Relaxed surfaces of Ni3Mn3As4O16 (R32)

Miller indices refer to the conventional cell with roughly a = 11.8 Å, c = 14.5 Å. A slab's termination, or an adsorbate's site, needn't be the most stable one. Unless it was free, the lattice is the bulk crystal's, which may come from another functional.

A (10-11) slab (16 As, 12 Mn, 12 Ni and 64 O atoms, net moment 24 μB), relaxed in r2SCAN+U with the first 58 atoms held:
104
Lattice="8.3469 0 0 0.0355 8.3468 0 0 0 31.0281" pbc="T T F"
O 2.201 0.067 11.315
O 4.219 2.083 11.301
O 0.076 2.201 11.347
Mn 4.379 4.36 11.331
O 2.101 4.21 11.361
O 0.043 6.146 11.398
O 6.438 4.155 11.465
Ni 2.083 6.396 11.452
As 3.198 1.065 12.265
As 7.439 5.153 12.4
O 2.182 2.017 13.239
O 4.2 0.126 13.258
O 6.361 1.994 13.334
Ni 6.334 8.217 13.282
Ni 0.138 1.942 13.387
O 4.353 3.985 13.42
O 0.056 4.128 13.414
O 6.474 6.173 13.356
O 1.944 6.312 13.496
O 8.375 8.271 13.532
Mn 2.281 4.164 13.585
As 5.358 3.002 14.346
As 0.979 7.264 14.52
O 6.292 4.002 15.325
Mn 4.039 8.33 15.318
O 4.379 2.072 15.35
O 8.239 1.909 15.487
Mn 6.137 6.075 15.504
O 8.362 6.246 15.541
O 1.98 8.195 15.522
O 6.317 8.299 15.468
Mn 0.036 3.968 15.691
O 2.126 4.335 15.659
O 4.064 6.239 15.684
As 7.304 0.912 16.489
As 3.06 5.309 16.663
Mn 4.209 2.228 17.424
O 6.356 1.882 17.513
O 8.342 8.304 17.477
O 4.163 0.003 17.595
Ni 1.978 0.094 17.622
O 4.039 4.301 17.589
O 2.057 6.317 17.675
Ni 8.28 6.264 17.727
O 6.236 6.412 17.653
O 2.062 2.137 17.77
O 0.179 4.164 17.751
As 5.22 7.381 18.609
As 1.114 3.157 18.744
O 4.218 6.385 19.544
O 4.255 2.047 19.648
Ni 6.44 2.021 19.557
O 6.217 8.328 19.611
O 2.237 0.031 19.661
O 0.112 2.165 19.694
O 2.136 4.175 19.708
Mn 4.414 4.324 19.678
O 0.078 6.11 19.745
O 8.119 1.924 7.185
O 2.014 4.572 7.211
O 3.928 6.509 7.343
Mn 0.81 3.286 7.651
As 7.114 0.729 8.026
As 3.077 5.47 8.234
O 0.115 8.256 8.942
Mn 4.297 2.207 9.117
O 6.342 1.893 9.172
O 3.899 4.261 9.152
Ni 2.024 0.069 9.335
O 4.097 0.119 9.34
O 1.966 2.203 9.288
O 0.189 4.124 9.3
O 1.966 6.351 9.339
O 6.213 6.493 9.323
Ni 8.175 6.357 9.437
As 5.18 7.43 10.24
As 1.09 3.183 10.427
Ni 6.4 2.028 11.179
O 4.165 6.407 11.167
O 6.139 0.02 11.289
O 6.468 4.064 19.738
Ni 2.126 6.368 19.818
As 3.214 1.052 20.615
As 7.507 5.027 20.672
O 4.18 0.12 21.62
O 2.182 2.013 21.582
O 6.473 6.027 21.576
Ni 0.153 1.946 21.652
O 0.113 4.038 21.688
Ni 6.285 8.134 21.687
O 6.418 1.963 21.782
O 4.337 3.911 21.873
Mn 2.245 4.15 21.901
O 1.981 6.252 21.864
O 8.372 8.338 22.05
As 5.404 2.964 22.83
As 1.05 7.266 22.924
Mn 6.561 5.911 23.564
O 5.898 7.549 23.611
Mn 4.03 0.07 23.715
O 6.369 4.025 23.732
O 4.548 2.027 23.889
O 0.09 6.229 23.852
O 2.108 8.091 23.908

A (01-12) slab (16 As, 12 Mn, 12 Ni and 64 O atoms, net moment 24 μB), relaxed in r2SCAN+U:
104
Lattice="8.3469 0 0 0 11.8293 0 0 0 25.9648" pbc="T T F"
O 6.234 0.245 7.236
O 6.267 8.551 7.383
O 1.687 0.081 7.454
Ni 8.157 0.106 7.537
O 2.579 8.759 7.663
Mn 4.438 8.783 7.84
As 5.321 5.628 8.294
As 7.175 3.07 8.398
O 8.331 10.139 8.435
O 4.249 10.57 8.432
As 5.219 0.158 8.549
O 4.096 7.016 8.464
O 4.107 1.435 8.628
O 8.32 1.793 8.596
O 0.153 7.417 8.641
As 7.415 8.755 8.614
Ni 1.987 1.45 8.742
Ni 2.052 10.44 8.66
O 4.182 4.407 8.76
O 8.299 4.406 8.793
Mn 2.213 7.416 8.846
O 6.264 5.948 9.787
O 6.165 0.052 9.991
O 6.176 2.927 9.967
Mn 4.242 3.049 9.996
Mn 8.223 5.712 10.006
O 6.401 8.845 10.001
O 2.197 0.033 10.164
O 2.191 2.886 10.225
O 1.997 6.027 10.21
O 1.921 8.884 10.248
Ni 6.296 10.377 11.347
Ni 6.461 1.551 11.373
Mn 6.006 7.247 11.374
As 3.229 0.115 11.474
O 4.249 1.56 11.464
O 8.285 7.298 11.505
O 4.244 10.592 11.524
O 0.152 1.594 11.61
As 1.167 2.956 11.592
O 0.244 4.391 11.571
O 3.924 4.562 11.579
As 2.962 5.926 11.635
O 3.944 7.295 11.627
As 0.904 8.782 11.587
O 8.315 10.196 11.586
O 6.411 0.025 12.898
O 2.245 0.081 12.864
O 6.245 8.883 12.934
Mn 3.958 9.047 12.877
Ni 0.18 11.762 12.871
O 6.496 2.849 13.003
O 2.137 2.968 13.031
O 1.886 8.763 12.962
Mn 4.424 3.132 13.087
Ni 8.203 5.847 13.094
O 1.971 5.94 13.067
O 6.137 5.995 13.101
As 5.421 0.012 14.329
O 4.438 1.38 14.338
As 7.478 2.867 14.378
O 0.068 4.281 14.379
O 4.139 4.677 14.441
O 8.231 7.509 14.355
As 7.215 8.871 14.372
O 8.138 10.306 14.393
O 4.458 10.477 14.386
O 0.098 1.383 14.46
As 5.154 6.03 14.491
O 4.133 7.475 14.501
Mn 2.376 1.333 14.591
Ni 2.086 4.463 14.618
Ni 1.922 7.466 14.592
O 6.462 2.969 15.717
O 6.192 8.801 15.74
O 6.385 0.112 15.754
O 6.186 5.948 15.801
O 1.982 2.93 15.964
O 2.217 5.967 15.974
O 2.206 8.842 15.998
Mn 4.14 8.964 15.969
Mn 0.159 11.627 15.958
O 2.118 0.033 16.178
Mn 6.169 1.502 17.119
Ni 6.396 7.364 17.223
O 0.083 10.32 17.171
O 4.2 10.321 17.205
O 8.229 1.502 17.324
Ni 6.33 4.525 17.305
O 4.275 7.35 17.337
As 0.967 2.84 17.351
As 3.163 6.073 17.416
O 0.062 7.707 17.369
O 4.286 1.102 17.501
O 0.052 4.224 17.53
O 4.133 4.655 17.533
As 1.208 8.985 17.567
As 3.062 11.542 17.671
Mn 3.945 2.868 18.125
O 5.804 2.844 18.301
Ni 0.226 6.02 18.428
O 6.696 5.995 18.511
O 2.116 2.636 18.582
O 2.149 6.16 18.729

A (11-20) slab (16 As, 12 Mn, 12 Ni and 64 O atoms, net moment 22 μB), relaxed in r2SCAN+U with the first 42 atoms held:
104
Lattice="8.3469 0 0 -0.071 11.7789 0 0 0 26.0676" pbc="T T F"
Mn -0.036 5.889 11.293
Ni 8.209 2.827 11.483
Ni 0.067 8.952 11.483
O 6.146 0.036 11.617
O 1.986 2.827 11.558
O 6.165 2.775 11.641
As 2.989 4.255 11.558
O 2.055 5.654 11.576
O 6.221 6.125 11.576
As 5.287 7.524 11.558
O 2.111 9.004 11.641
O 6.29 8.952 11.558
O 2.13 11.743 11.617
As 5.149 1.413 11.653
As 3.126 10.366 11.653
O 3.993 4.292 12.907
Mn 6.066 4.535 12.918
Mn 2.21 7.244 12.918
O 4.282 7.487 12.907
O 8.291 4.388 13.013
O -0.015 7.391 13.013
Ni 1.942 1.365 13.1
O 4.128 1.449 13.055
O 8.271 1.564 13.106
O 0.005 10.214 13.106
O 4.148 10.33 13.055
Ni 6.333 10.414 13.1
O 6.32 0.181 14.444
O 1.909 3.027 14.408
O 6.367 8.752 14.408
O 1.955 11.598 14.444
As 7.268 1.591 14.479
O 6.246 2.992 14.52
As 0.908 4.393 14.455
O 1.873 5.791 14.503
O 6.403 5.988 14.503
As 7.368 7.385 14.455
O 2.03 8.787 14.52
As 1.007 10.188 14.479
Mn 3.968 3.076 14.647
Mn 4.307 8.703 14.647
Mn 4.173 0 14.752
O 0.045 4.071 7.29
O 8.23 7.707 7.29
O 4.517 4.424 7.708
Ni 6.514 4.411 7.668
Ni 1.761 7.367 7.668
O 3.759 7.355 7.708
As 7.367 1.329 8.509
O 6.166 2.696 8.536
O 1.967 5.625 8.539
O 6.309 6.154 8.539
O 2.11 9.083 8.536
As 0.909 10.45 8.509
As 1.074 4.186 8.602
As 7.202 7.593 8.602
O 6.262 0.061 8.699
O 2.234 2.911 8.695
O 6.042 8.868 8.695
O 2.014 11.718 8.699
Mn 4.287 2.917 8.806
Mn 3.989 8.862 8.806
Mn 4.138 5.889 8.872
Ni 2.001 1.31 10.04
O 8.305 1.509 10
O 0.113 4.254 10.017
O 8.163 7.525 10.017
O -0.03 10.27 10
Ni 6.275 10.469 10.04
O 4.047 4.421 10.236
O 4.229 7.358 10.236
O 4.141 1.563 10.267
O 4.135 10.216 10.267
O 8.265 4.328 15.828
O 0.011 7.451 15.828
O 8.233 1.465 15.885
O 0.043 10.314 15.885
Ni 6.22 4.588 16.045
Ni 2.056 7.191 16.045
O 4.274 1.559 16.128
O 4.002 10.22 16.128
O 4.117 4.344 16.182
O 4.159 7.435 16.182
Mn 0 0 17.226
Ni 0.062 2.971 17.25
Ni 8.214 8.808 17.25
O 6.348 3.007 17.448
O 2 5.819 17.383
O 6.276 5.96 17.383
O 1.928 8.771 17.448
As 5.247 1.734 17.52
As 3.029 10.045 17.52
O 6.153 0.314 17.714
O 2.007 3.265 17.736
As 3.187 4.665 17.682
As 5.089 7.114 17.682
O 6.269 8.514 17.736
O 2.123 11.465 17.714
Mn 2.306 1.523 18.304
Mn 5.97 10.256 18.304
O 0.459 1.398 18.409
O 7.816 10.381 18.409
O 4.13 1.803 18.785
O 4.145 9.976 18.785

A (11-23) slab (24 As, 18 Mn, 18 Ni and 96 O atoms, net moment 36 μB), relaxed in r2SCAN+U with the first 59 atoms held:
156
Lattice="8.3469 0 0 0.0355 18.6959 0 0 0 25.4567" pbc="T T F"
Ni 6.404 1.894 10.832
O 4.379 11.286 10.817
O 4.219 1.877 10.925
O 8.239 11.08 10.866
O 6.474 15.847 10.864
O 0.076 1.962 11.019
Ni 8.244 6.508 11.089
O 2.021 6.578 11.066
O 6.201 6.673 11.088
O 1.944 15.909 11.051
As 3.198 0.536 11.333
As 7.304 9.741 11.318
O 6.292 13.025 11.656
Ni 6.334 17.709 11.71
O 8.306 8.445 11.776
O 4.235 17.948 11.802
O 2.101 3.754 11.928
O 4.163 8.433 11.902
O 6.438 3.658 11.997
Mn 4.379 3.901 11.968
Ni 1.978 8.503 11.967
Mn 0.036 12.831 11.968
O 8.375 17.645 11.957
O 2.126 13.174 12.103
As 5.185 7.114 12.377
As 0.979 16.304 12.392
O 2.182 0.953 12.63
Ni 0.138 0.82 12.728
O 6.361 0.89 12.705
O 6.356 10.151 12.667
Mn 4.209 10.5 12.742
Mn 6.137 14.8 12.742
O 0.043 5.469 12.826
O 4.182 5.805 12.769
O 8.362 14.936 12.852
Ni 2.083 5.669 12.986
O 2.062 10.265 13.011
O 4.064 14.867 12.976
As 7.439 4.134 13.279
As 3.06 13.597 13.437
Mn 4.039 16.901 13.582
O 4.353 2.633 13.67
O 0.056 2.764 13.728
O 6.181 7.514 13.696
O 1.98 16.689 13.704
O 6.317 16.807 13.702
O 2.237 7.536 13.764
O 4.039 12.282 13.815
Mn 2.281 2.72 13.898
O 0.179 12.087 13.899
As 5.358 1.34 14.06
As 1.114 10.743 14.338
O 4.379 0.059 14.543
O 6.474 4.62 14.59
Ni 6.44 9.363 14.558
O 8.274 18.549 14.593
O 4.255 9.346 14.652
O 0.112 9.431 14.746
O 1.944 4.682 14.777
O 1.981 11.635 6.572
O 1.302 8.255 6.991
O 6.22 18.141 7.269
O 8.297 3.984 7.427
O 4.177 13.317 7.42
As 7.229 2.617 7.54
O 1.694 18.05 7.571
Ni 8.127 18.069 7.615
As 3.08 12.042 7.683
O 0.066 1.327 7.841
O 4.168 10.678 8.071
O 4.027 0.953 8.225
Mn 8.321 5.631 8.243
O 6.471 5.885 8.152
O 8.061 10.222 8.214
O 6.304 14.981 8.239
Ni 6.105 10.468 8.29
Mn 4.378 15.02 8.303
Ni 1.913 1.014 8.386
O 1.958 5.832 8.37
As 0.763 8.85 8.382
As 5.173 18.375 8.541
O 2.521 15.04 8.649
O 4.235 16.947 8.797
O 6.278 2.788 9.023
Mn 4.197 2.93 9.013
O 8.372 16.621 8.992
Mn 6.123 7.313 9.147
O 8.089 7.464 9.116
Ni 0.109 12.045 9.082
O 6.382 12.184 9.083
Ni 2.097 16.927 9.136
O 4.114 7.392 9.226
O 2.13 12.358 9.171
O 2.065 2.786 9.313
As 7.363 15.373 9.487
As 2.985 6.136 9.639
O 1.792 9.153 9.713
Mn 3.8 9.494 9.743
O 6.098 0.025 9.94
O 0.026 14.001 9.897
O 3.957 4.801 9.992
O 6.219 9.279 9.985
O 2.174 0.036 10.1
O 4.353 13.933 10.124
O 0.156 4.653 10.171
Mn 2.275 14.096 10.196
As 5.331 12.594 10.368
As 1.07 3.295 10.602
O 1.999 14.055 14.725
Ni 8.242 13.926 14.753
O 6.195 14.142 14.867
As 3.259 7.967 15.047
As 7.275 17.276 15.047
O 6.314 1.879 15.389
O 4.19 6.633 15.448
Ni 6.284 6.48 15.477
O 2.149 11.238 15.648
O 8.252 15.936 15.572
Ni 2.009 15.938 15.679
O 6.521 11.086 15.791
O 4.217 15.952 15.771
Mn 0.154 1.593 15.89
O 2.233 1.966 15.851
O 8.35 6.392 15.94
Mn 4.473 11.289 15.869
As 0.997 5.025 16.165
As 5.217 14.567 16.208
Mn 6.161 3.656 16.33
O 2.167 8.332 16.305
Ni 0.126 8.332 16.382
O 6.412 8.293 16.407
O 6.334 17.701 16.373
O 8.271 3.711 16.537
O 4.118 13.305 16.527
Mn 4.41 17.893 16.477
O 0.061 12.934 16.594
Ni 2.091 13.231 16.566
O 2.476 17.665 16.654
O 4.291 3.528 16.832
O 5.933 5.301 17.092
As 7.484 11.484 17.157
As 3.149 2.188 17.326
Mn 4.06 5.505 17.254
O 4.265 0.808 17.384
O 2.106 5.283 17.415
O 0.275 10.186 17.43
Ni 8.08 14.816 17.357
O 1.628 14.954 17.356
O 4.26 9.883 17.467
Mn 2.303 9.995 17.456
O 6.16 14.945 17.527
O 0.356 0.322 17.594
As 5.412 8.567 17.993
O 4.325 7.203 18.086
As 1.56 17.968 18.104
O 6.67 11.918 18.482
